Relaxed point defects in La4Ti3O12 (R-3)

Each is one defect in a periodic cell, named by the atoms that it adds and removes. Nearby atoms may have rearranged, and its site needn't be the most stable one. Unless it was free, the lattice is the bulk crystal's, which may come from another functional.

One interstitial Se atom (La16O48SeTi12, charge -2), loosely relaxed in r2SCAN:
77
Lattice="-5.5623 -3.2114 8.7376 0 6.4228 8.7376 -5.5623 3.2114 -8.7376" pbc="T T T"
La -5.626 3.175 -5.273
O -4.342 2.237 -3.214
O -7.103 2.685 -3.151
O -5.465 4.829 -3.217
Ti -2.775 1.546 -2.343
Ti -8.371 1.602 -2.311
Ti -5.563 6.504 -2.332
La -5.658 3.246 -1.233
O -5.856 8.121 -1.155
O -3.092 3.296 -1.137
O -4.054 5.876 -1.115
O -6.816 1.055 -1.031
O -1.302 1.086 -1.016
O -8.636 3.24 -1.026
O -6.825 5.448 -0.986
O -9.537 0.541 -0.905
Ti -5.543 9.613 0.018
Ti -5.593 0.161 0.2
O -4.75 2.018 0.515
O -7.087 3.677 1.089
O -4.249 4.409 1.132
La -8.435 1.585 1.217
La -2.602 1.574 1.213
O -4.5 8.545 1.196
La -5.606 6.397 1.276
O -6.226 1.141 1.9
Ti -5.443 3.058 2.109
O -3.893 2.624 3.078
O -5.815 4.903 3.092
O -8.782 0.068 3.193
O -1.24 2.162 3.214
O -9.548 2.776 3.187
O -3.991 6.914 3.23
O -2.917 0.022 3.343
O -6.739 7.494 3.271
La -2.897 4.826 3.476
La -8.219 4.866 3.584
La -5.415 -0.085 3.749
Se -6.669 2.466 4.136
La -2.613 1.674 5.24
La -5.569 6.422 5.279
La -8.7 1.318 5.447
O -9.841 4.284 5.506
O -4.232 4.322 5.534
O -2.385 6.404 5.501
O -8.178 6.506 5.493
O -7.105 -0.501 5.579
O -1.567 3.824 5.554
O -4.476 -1.2 5.706
O -4.817 1.452 5.772
O -6.877 4.509 5.773
Ti -5.532 3.224 6.331
O -6.88 2.219 7.458
La -2.827 4.845 7.539
O -4.075 6.838 7.505
La -5.573 0.043 7.553
La -8.233 4.808 7.59
O -3.994 2.743 7.758
O -5.69 4.754 7.945
Ti -8.34 1.619 8.744
Ti -2.821 1.625 8.771
O -7.378 5.736 9.62
O -7.067 0.57 9.723
O -4.389 1.072 9.791
O -8.004 3.198 9.806
O -1.607 5.77 9.79
O -5.378 -1.656 9.895
La -5.544 3.317 9.947
O -2.528 3.132 9.992
O -4.35 5.585 10.039
Ti -5.549 0.077 11.147
Ti -8.332 4.864 11.121
Ti -2.77 4.832 11.183
O -6.006 1.704 11.933
O -6.741 4.39 11.924
O -4.084 3.782 11.995
La -5.557 3.126 13.933

One interstitial Se atom (La16O48SeTi12), loosely relaxed in r2SCAN:
77
Lattice="-5.5623 -3.2114 8.7376 0 6.4228 8.7376 -5.5623 3.2114 -8.7376" pbc="T T T"
La -5.631 3.183 -5.34
O -4.341 2.138 -3.292
O -7.128 2.651 -3.324
O -5.316 4.816 -3.32
Ti -8.351 1.563 -2.396
Ti -2.782 1.591 -2.38
Ti -5.6 6.422 -2.393
La -5.581 3.201 -1.547
O -6.711 0.989 -1.229
O -1.202 1.082 -1.158
O -5.901 8.077 -1.171
O -9.543 0.538 -1.052
O -4.022 0.571 -1.085
O -8.561 3.202 -1.107
O -4.054 5.84 -1.13
O -3.138 3.213 -1.013
O -6.767 5.315 -1.043
Ti -2.815 4.85 0.009
La -2.695 1.678 1.199
La -5.623 6.327 1.25
La -8.458 1.594 1.266
Se -5.866 2.712 1.259
O -4.905 1.072 1.425
O -7.551 3.982 1.391
O -3.957 4.697 1.377
O -8.832 0.001 3.131
O -4.032 6.879 3.149
O -6.766 7.501 3.116
O -3.1 0.012 3.159
O -1.243 2.103 3.164
O -9.541 2.719 3.154
O -3.849 2.735 3.332
O -6.049 4.894 3.327
La -5.557 -0.178 3.523
O -6.869 1.779 3.498
La -8.473 4.891 3.503
La -2.72 4.852 3.478
Ti -5.599 3.155 3.822
La -8.409 1.544 5.204
La -2.742 1.598 5.169
La -5.597 6.436 5.187
O -5.135 1.677 5.411
O -7.082 3.605 5.381
O -4.479 4.295 5.357
O -7.122 -0.468 5.545
O -1.642 3.713 5.548
O -9.885 4.313 5.544
O -8.037 6.358 5.497
O -2.462 6.374 5.54
O -4.411 -1.116 5.571
Ti -5.575 3.186 6.548
La -5.544 -0.03 7.534
La -8.398 4.811 7.531
O -6.756 2.113 7.6
O -4.015 2.71 7.588
O -5.906 4.789 7.614
La -2.796 4.843 7.563
Ti -2.799 1.612 8.711
Ti -5.579 6.388 8.712
Ti -0.025 6.396 8.716
O -4.489 1.06 9.645
O -7.933 3.457 9.586
O -2.514 3.273 9.728
O -4.304 5.162 9.652
O -1.582 5.917 9.74
O -5.35 -1.616 9.784
O -7.074 0.631 9.83
O -9.971 5.314 9.776
O -7.097 5.974 9.813
La -5.59 3.187 9.935
Ti -2.824 4.822 11.038
Ti -5.57 0.035 11.078
Ti -8.382 4.79 11.055
O -4.095 3.791 11.943
O -6.835 4.216 11.934
O -5.814 1.646 11.981
La -5.602 3.175 14.018

One interstitial Se atom (La16O48SeTi12, charge +2), loosely relaxed in r2SCAN:
77
Lattice="-5.5623 -3.2114 8.7376 0 6.4228 8.7376 -5.5623 3.2114 -8.7376" pbc="T T T"
La -5.569 3.213 -5.342
O -4.297 2.187 -3.328
O -7.085 2.623 -3.328
O -5.309 4.822 -3.326
Ti -8.347 1.584 -2.413
Ti -2.762 1.62 -2.417
Ti -5.582 6.434 -2.413
La -5.566 3.211 -1.568
O -4.092 0.552 -1.175
O -8.611 3.279 -1.189
O -3.999 5.824 -1.164
O -9.581 0.549 -1.115
O -1.242 1.069 -1.121
O -5.86 8.039 -1.135
O -6.811 1.14 -0.998
O -3.141 3.181 -1.011
O -6.743 5.332 -1.005
La -8.404 1.506 1.197
La -2.667 1.603 1.197
La -5.613 6.516 1.196
O -5.113 1.322 1.3
Se -5.562 3.21 1.338
O -7.431 3.757 1.294
O -4.141 4.539 1.307
O -8.734 0.014 3.128
O -3.135 0.046 3.129
O -1.215 2.078 3.136
O -9.514 2.698 3.13
O -4.034 6.89 3.135
O -6.748 7.548 3.129
O -6.819 1.909 3.324
O -3.816 2.763 3.325
O -6.058 4.946 3.319
La -5.557 -0.12 3.462
La -8.447 4.877 3.456
La -2.681 4.873 3.459
Ti -5.566 3.209 3.862
La -8.391 1.572 5.133
La -2.726 1.587 5.144
La -5.567 6.479 5.137
O -5.15 1.71 5.388
O -7.063 3.602 5.377
O -4.467 4.316 5.376
O -4.382 -1.093 5.52
O -7.089 -0.447 5.538
O -1.63 3.723 5.543
O -9.872 4.325 5.518
O -7.97 6.362 5.546
O -2.434 6.389 5.522
Ti -5.561 3.213 6.549
La -5.522 -0.038 7.502
La -8.402 4.801 7.506
La -2.766 4.878 7.502
O -6.754 2.104 7.615
O -4 2.748 7.612
O -5.937 4.811 7.598
Ti -8.318 1.613 8.675
Ti -2.803 1.625 8.679
Ti -5.569 6.398 8.675
O -4.424 1.069 9.672
O -7.989 3.29 9.686
O -4.278 5.27 9.674
O -5.277 -1.622 9.769
O -7.106 0.573 9.811
O -2.511 3.181 9.823
O -9.887 5.365 9.755
O -7.068 5.864 9.816
O -1.53 5.869 9.753
La -5.566 3.215 9.948
Ti -5.541 0.016 11.061
Ti -8.343 4.788 11.064
Ti -2.804 4.828 11.061
O -5.812 1.639 11.94
O -4.075 3.785 11.943
O -6.801 4.218 11.946
La -5.564 3.206 13.96
Ti -5.564 3.212 17.417

One interstitial Se atom (La16O48SeTi12, charge +4), loosely relaxed in r2SCAN:
77
Lattice="-5.5623 -3.2114 8.7376 0 6.4228 8.7376 -5.5623 3.2114 -8.7376" pbc="T T T"
La -5.561 3.194 -5.281
O -4.311 2.226 -3.25
O -7.035 2.607 -3.249
O -5.369 4.777 -3.24
Ti -8.336 1.576 -2.398
Ti -2.761 1.621 -2.391
Ti -5.581 6.428 -2.385
La -5.567 3.194 -1.323
O -4.157 0.507 -1.21
O -3.901 5.818 -1.249
O -9.624 0.638 -1.071
O -1.297 1.005 -1.065
O -5.769 8.04 -1.094
O -6.893 1.075 -0.99
O -3.048 3.173 -1.033
O -6.759 5.418 -0.988
Ti -0.009 0.012 0.002
Ti -5.566 0.05 0.032
Ti -8.325 4.795 0.008
O -4.427 4.398 0.904
O -5.163 1.672 1.009
O -7.144 3.555 0.959
La -8.416 1.493 1.196
La -2.688 1.604 1.214
La -5.623 6.551 1.197
Ti -5.509 3.337 1.87
O -6.064 4.83 3.019
O -3.972 2.798 3.108
O -8.694 0.026 3.211
O -3.125 0.061 3.19
O -1.235 2.083 3.21
O -9.486 2.67 3.187
O -4.055 6.878 3.184
O -6.76 7.522 3.213
O -6.666 2.05 3.313
La -5.546 -0.217 3.507
La -8.454 4.901 3.5
La -2.665 4.859 3.546
Se -5.653 3.04 4.388
La -8.514 1.491 5.239
La -2.621 1.527 5.196
La -5.545 6.543 5.195
O -4.377 -1.082 5.528
O -7.06 -0.473 5.546
O -5.155 1.695 5.452
O -7.085 3.534 5.52
O -9.871 4.314 5.519
O -2.428 6.392 5.534
O -1.623 3.74 5.552
O -7.988 6.338 5.557
O -4.417 4.425 5.718
Ti -5.508 3.335 6.911
La -5.52 -0.109 7.548
O -3.084 0.162 7.473
La -2.706 4.917 7.541
La -8.497 4.843 7.551
O -6.668 2.058 7.724
O -4 2.799 7.79
O -6.062 4.792 7.823
Ti -8.288 1.626 8.701
O -4.355 0.991 9.746
O -8.065 3.273 9.73
O -4.263 5.365 9.748
O -5.345 -1.6 9.817
O -9.826 5.431 9.803
O -1.5 5.801 9.813
O -7.212 0.622 9.954
O -2.513 3.076 9.967
O -6.975 5.951 10.007
La -5.562 3.192 10.071
Ti -5.529 -0.012 11.134
Ti -8.36 4.793 11.129
Ti -2.785 4.834 11.119
O -5.787 1.63 11.987
O -4.102 3.817 11.987
O -6.821 4.165 11.985
La -5.562 3.192 14.021

One interstitial Se atom (La16O48SeTi12, charge +6), loosely relaxed in r2SCAN:
77
Lattice="-5.5623 -3.2114 8.7376 0 6.4228 8.7376 -5.5623 3.2114 -8.7376" pbc="T T T"
La -5.564 3.214 -5.302
O -4.291 2.264 -3.27
O -7.017 2.579 -3.264
O -5.377 4.787 -3.259
Ti -8.34 1.587 -2.39
Ti -2.769 1.623 -2.395
Ti -5.584 6.428 -2.388
La -5.565 3.207 -1.349
O -4.161 0.507 -1.234
O -8.621 3.362 -1.246
O -3.92 5.802 -1.218
O -9.632 0.646 -1.066
O -1.306 0.983 -1.064
O -5.758 8.031 -1.08
O -6.88 1.082 -0.979
O -3.069 3.161 -1.004
O -6.754 5.414 -0.985
Ti -2.782 4.817 0
O -5.118 1.634 1.026
O -7.145 3.599 1.008
O -4.424 4.377 1.019
La -8.431 1.487 1.177
La -2.637 1.584 1.176
La -5.615 6.554 1.173
Ti -5.564 3.208 1.813
O -8.66 0.055 3.193
O -3.122 0.074 3.168
O -1.284 2.113 3.198
O -9.502 2.663 3.17
O -4.069 6.896 3.174
O -6.744 7.474 3.193
O -6.571 2.154 3.33
O -4.143 2.872 3.326
O -5.983 4.614 3.325
La -5.547 -0.19 3.536
La -8.525 4.893 3.526
La -2.628 4.935 3.525
Se -5.562 3.216 4.368
La -8.495 1.491 5.209
La -2.602 1.529 5.212
La -5.586 6.614 5.204
O -5.143 1.816 5.412
O -6.982 3.555 5.411
O -4.554 4.276 5.407
O -4.382 -1.049 5.543
O -9.84 4.308 5.54
O -2.466 6.368 5.544
O -7.059 -0.469 5.566
O -1.625 3.758 5.566
O -8.009 6.35 5.568
Ti -5.561 3.213 6.925
La -5.512 -0.134 7.563
La -8.488 4.841 7.561
La -2.693 4.935 7.558
O -6.701 2.045 7.718
O -3.98 2.822 7.729
O -6.007 4.787 7.715
Ti -2.781 1.605 8.737
Ti -5.564 6.421 8.738
Ti -0.002 6.421 8.737
O -4.369 1.007 9.721
O -8.058 3.263 9.742
O -4.248 5.341 9.716
O -5.367 -1.608 9.817
O -9.82 5.44 9.803
O -1.495 5.778 9.803
O -7.205 0.621 9.957
O -2.506 3.06 9.983
O -6.964 5.917 9.971
La -5.564 3.213 10.087
Ti -5.543 -0.006 11.126
Ti -8.357 4.798 11.132
Ti -2.786 4.835 11.127
O -5.746 1.635 11.996
O -4.109 3.845 12
O -6.834 4.16 12.007
La -5.562 3.209 14.04

One interstitial Se atom (La16O48SeTi12, charge -1, atomic moments summing to 0.8 μB), loosely relaxed in r2SCAN:
77
Lattice="-5.5623 -3.2114 8.7376 0 6.4228 8.7376 -5.5623 3.2114 -8.7376" pbc="T T T"
La -5.598 3.168 -5.258
O -4.353 2.227 -3.22
O -7.111 2.709 -3.153
O -5.45 4.836 -3.221
Ti -2.799 1.549 -2.346
Ti -8.34 1.604 -2.308
Ti -5.559 6.517 -2.343
La -5.65 3.261 -1.224
O -3.099 3.278 -1.125
O -4.033 5.871 -1.144
O -5.852 8.098 -1.134
O -6.843 1.146 -0.958
O -1.302 1.051 -1.035
O -8.652 3.251 -1.027
O -6.858 5.461 -1.014
O -9.541 0.525 -0.925
Ti -5.608 0.176 0.195
O -4.774 2.003 0.545
O -7.098 3.72 1.091
O -4.262 4.43 1.119
La -8.439 1.597 1.193
La -2.61 1.57 1.208
O -4.476 8.558 1.191
La -5.611 6.419 1.279
O -6.252 1.226 2.027
Ti -5.42 3.103 2.108
O -3.885 2.661 3.077
O -5.822 4.932 3.119
O -8.759 0.075 3.197
O -1.234 2.148 3.208
O -9.556 2.767 3.193
O -3.988 6.928 3.22
O -2.949 0.034 3.318
O -6.742 7.51 3.28
La -2.869 4.837 3.46
La -8.289 4.892 3.525
La -5.399 -0.114 3.767
Se -6.685 2.5 4.087
La -2.591 1.689 5.215
La -5.55 6.349 5.268
La -8.688 1.334 5.475
O -1.551 3.851 5.533
O -9.856 4.331 5.505
O -4.235 4.273 5.528
O -2.431 6.401 5.491
O -7.099 -0.501 5.588
O -6.957 4.189 5.634
O -7.996 6.451 5.578
O -4.443 -1.237 5.696
O -4.805 1.447 5.803
Ti -5.472 3.167 6.397
O -6.852 2.168 7.496
La -2.807 4.851 7.541
O -4.078 6.849 7.514
La -5.576 -0.001 7.571
La -8.242 4.8 7.579
O -4.04 2.801 7.82
O -5.772 4.824 7.792
Ti -8.325 1.618 8.743
Ti -2.814 1.62 8.777
Ti -11.102 6.397 8.751
O -7.326 5.757 9.627
O -7.085 0.563 9.747
O -4.377 1.072 9.806
O -7.998 3.21 9.791
O -1.612 5.766 9.788
O -5.378 -1.644 9.868
La -5.546 3.312 9.943
O -2.53 3.14 10.002
O -4.398 5.558 10.008
Ti -5.553 0.07 11.144
Ti -8.329 4.875 11.123
Ti -2.758 4.833 11.185
O -5.987 1.712 11.919
O -6.741 4.382 11.928
O -4.073 3.79 12.026
La -5.607 3.124 13.952

One interstitial Se atom (La16O48SeTi12, charge +1, atomic moments summing to 0.8 μB), loosely relaxed in r2SCAN:
77
Lattice="-5.5623 -3.2114 8.7376 0 6.4228 8.7376 -5.5623 3.2114 -8.7376" pbc="T T T"
La -5.546 3.195 -5.346
O -4.319 2.163 -3.315
O -7.092 2.629 -3.335
O -5.295 4.825 -3.321
Ti -8.347 1.587 -2.413
Ti -2.767 1.631 -2.401
Ti -5.575 6.445 -2.407
La -5.581 3.224 -1.56
O -8.609 3.262 -1.194
O -4.007 5.856 -1.16
O -5.875 8.063 -1.166
O -9.583 0.529 -1.131
O -4.065 0.606 -1.099
O -1.251 1.093 -1.096
O -3.134 3.249 -1.083
O -6.793 1.139 -1.025
O -6.757 5.349 -1.02
La -8.309 1.573 1.223
La -2.695 1.55 1.204
La -5.658 6.49 1.201
Se -5.203 3.116 1.319
O -7.568 3.817 1.294
O -4.129 4.69 1.332
O -5.226 1.143 1.403
O -8.714 0.022 3.12
O -3.158 0.035 3.129
O -1.192 2.028 3.118
O -9.52 2.714 3.124
O -4.047 6.919 3.137
O -6.768 7.536 3.14
O -6.826 1.935 3.339
O -6.045 4.942 3.312
O -3.748 2.788 3.379
La -8.432 4.87 3.437
La -5.581 -0.136 3.513
La -2.681 4.912 3.464
Ti -5.561 3.212 3.838
La -5.582 6.469 5.144
La -8.385 1.602 5.161
La -2.712 1.598 5.154
O -5.145 1.709 5.372
O -7.056 3.614 5.36
O -4.461 4.33 5.372
O -4.393 -1.103 5.53
O -7.1 -0.443 5.535
O -1.617 3.732 5.526
O -9.868 4.327 5.507
O -7.971 6.366 5.54
O -2.441 6.394 5.548
Ti -5.534 3.218 6.542
La -5.523 -0.034 7.514
La -8.384 4.808 7.518
La -2.765 4.868 7.517
O -6.759 2.117 7.603
O -4.016 2.762 7.599
O -5.925 4.823 7.568
Ti -8.306 1.627 8.677
Ti -2.79 1.585 8.715
Ti -5.572 6.392 8.686
O -4.536 1.061 9.607
O -4.269 5.225 9.644
O -7.956 3.292 9.678
O -7.136 5.816 9.741
O -5.236 -1.635 9.764
O -7.162 0.535 9.81
O -2.553 3.19 9.829
O -9.914 5.336 9.751
O -1.528 5.847 9.752
La -5.554 3.211 9.931
Ti -5.546 0.006 11.043
Ti -8.347 4.794 11.041
Ti -2.823 4.817 11.065
O -5.823 1.63 11.923
O -6.819 4.21 11.945
O -4.094 3.785 11.957
La -5.558 3.187 13.978
Ti -5.543 3.219 17.43

One interstitial Se atom (La16O48SeTi12, charge +3, atomic moments summing to 0.8 μB), loosely relaxed in r2SCAN:
77
Lattice="-5.5623 -3.2114 8.7376 0 6.4228 8.7376 -5.5623 3.2114 -8.7376" pbc="T T T"
La -5.564 3.213 -5.318
O -4.31 2.21 -3.308
O -7.059 2.622 -3.311
O -5.324 4.8 -3.305
Ti -8.345 1.588 -2.43
Ti -2.767 1.621 -2.429
Ti -5.582 6.431 -2.428
La -5.569 3.211 -1.511
O -4.12 0.525 -1.217
O -8.619 3.316 -1.236
O -3.953 5.815 -1.214
O -9.597 0.586 -1.121
O -1.268 1.039 -1.122
O -5.821 8.031 -1.138
O -6.832 1.127 -1.008
O -3.129 3.167 -1.014
O -6.735 5.358 -1.008
O -5.103 1.438 1.183
La -8.428 1.477 1.185
La -2.63 1.591 1.181
O -7.316 3.679 1.158
O -4.254 4.505 1.188
La -5.628 6.556 1.183
Se -5.557 3.209 1.52
O -8.727 0.009 3.141
O -3.135 0.057 3.124
O -1.214 2.079 3.147
O -9.508 2.686 3.125
O -4.048 6.893 3.13
O -6.755 7.549 3.141
O -6.796 1.927 3.321
O -3.839 2.785 3.319
O -6.066 4.919 3.319
La -5.567 -0.126 3.466
La -8.457 4.881 3.452
La -2.675 4.883 3.456
Ti -5.567 3.212 3.978
La -8.406 1.567 5.135
La -2.714 1.577 5.142
La -5.566 6.497 5.139
O -5.14 1.721 5.419
O -7.062 3.589 5.416
O -4.481 4.323 5.41
O -4.378 -1.085 5.496
O -7.083 -0.454 5.532
O -1.626 3.734 5.531
O -9.872 4.319 5.493
O -7.984 6.36 5.532
O -2.441 6.391 5.5
Ti -5.562 3.212 6.612
La -5.511 -0.07 7.486
La -8.432 4.809 7.485
La -2.745 4.904 7.482
O -6.721 2.078 7.65
O -3.987 2.782 7.639
O -5.97 4.796 7.632
Ti -8.298 1.613 8.655
Ti -2.812 1.643 8.655
Ti -5.579 6.379 8.655
O -4.381 1.049 9.684
O -8.015 3.26 9.702
O -4.282 5.307 9.685
O -9.854 5.393 9.743
O -1.519 5.827 9.744
O -5.314 -1.614 9.759
O -7.139 0.581 9.845
O -2.509 3.136 9.866
O -7.037 5.886 9.855
La -5.564 3.212 9.968
Ti -5.54 0.01 11.066
Ti -8.347 4.787 11.07
Ti -2.804 4.833 11.069
O -5.807 1.639 11.935
O -4.082 3.791 11.942
O -6.803 4.211 11.945
La -5.564 3.207 13.95
Ti -5.563 3.211 17.412

One interstitial Se atom (La16O48SeTi12, charge +5, atomic moments summing to 0.9 μB), loosely relaxed in r2SCAN:
77
Lattice="-5.5623 -3.2114 8.7376 0 6.4228 8.7376 -5.5623 3.2114 -8.7376" pbc="T T T"
La -5.567 3.217 -5.288
O -4.299 2.249 -3.264
O -7.023 2.591 -3.256
O -5.365 4.787 -3.255
Ti -8.335 1.583 -2.389
Ti -2.767 1.627 -2.393
Ti -5.586 6.428 -2.39
La -5.559 3.212 -1.344
O -8.629 3.371 -1.255
O -4.168 0.487 -1.249
O -3.91 5.805 -1.236
O -9.631 0.639 -1.07
O -1.304 0.987 -1.066
O -5.764 8.03 -1.081
O -6.883 1.08 -0.981
O -3.064 3.156 -1.007
O -6.76 5.419 -0.987
Ti -5.563 0.003 0.001
Ti -0.001 0.003 0
O -5.109 1.651 0.983
O -7.143 3.593 0.978
O -4.437 4.383 0.981
La -8.423 1.491 1.195
La -2.642 1.591 1.193
La -5.617 6.547 1.184
Ti -5.562 3.215 1.821
O -8.685 0.042 3.2
O -3.119 0.07 3.179
O -1.265 2.107 3.203
O -9.5 2.67 3.18
O -4.067 2.85 3.245
O -6.004 4.683 3.246
O -4.062 6.888 3.175
O -6.745 7.492 3.2
O -6.624 2.091 3.251
La -5.55 -0.172 3.529
La -8.499 4.893 3.525
La -2.639 4.909 3.531
Se -5.564 3.205 4.368
La -8.484 1.507 5.215
La -2.626 1.533 5.213
La -5.567 6.589 5.203
O -4.378 -1.071 5.539
O -5.122 1.73 5.49
O -7.064 3.568 5.491
O -9.864 4.324 5.533
O -4.501 4.327 5.493
O -2.447 6.38 5.539
O -7.061 -0.474 5.555
O -1.626 3.753 5.561
O -8 6.351 5.562
Ti -5.563 3.219 6.913
La -5.51 -0.123 7.549
La -8.482 4.83 7.549
La -2.702 4.931 7.544
O -6.691 2.041 7.747
O -3.99 2.831 7.765
O -6.018 4.775 7.755
Ti -8.34 1.608 8.736
Ti -2.781 1.607 8.737
O -4.373 1.004 9.725
O -8.061 3.27 9.735
O -4.246 5.349 9.725
O -5.361 -1.607 9.819
O -9.823 5.435 9.802
O -1.495 5.782 9.807
O -7.223 0.624 9.972
O -2.499 3.059 9.991
O -6.961 5.937 9.989
La -5.559 3.214 10.08
Ti -5.535 -0.003 11.126
Ti -8.358 4.797 11.131
Ti -2.788 4.836 11.127
O -5.762 1.636 11.991
O -4.101 3.833 11.997
O -6.827 4.17 11.998
La -5.566 3.21 14.024
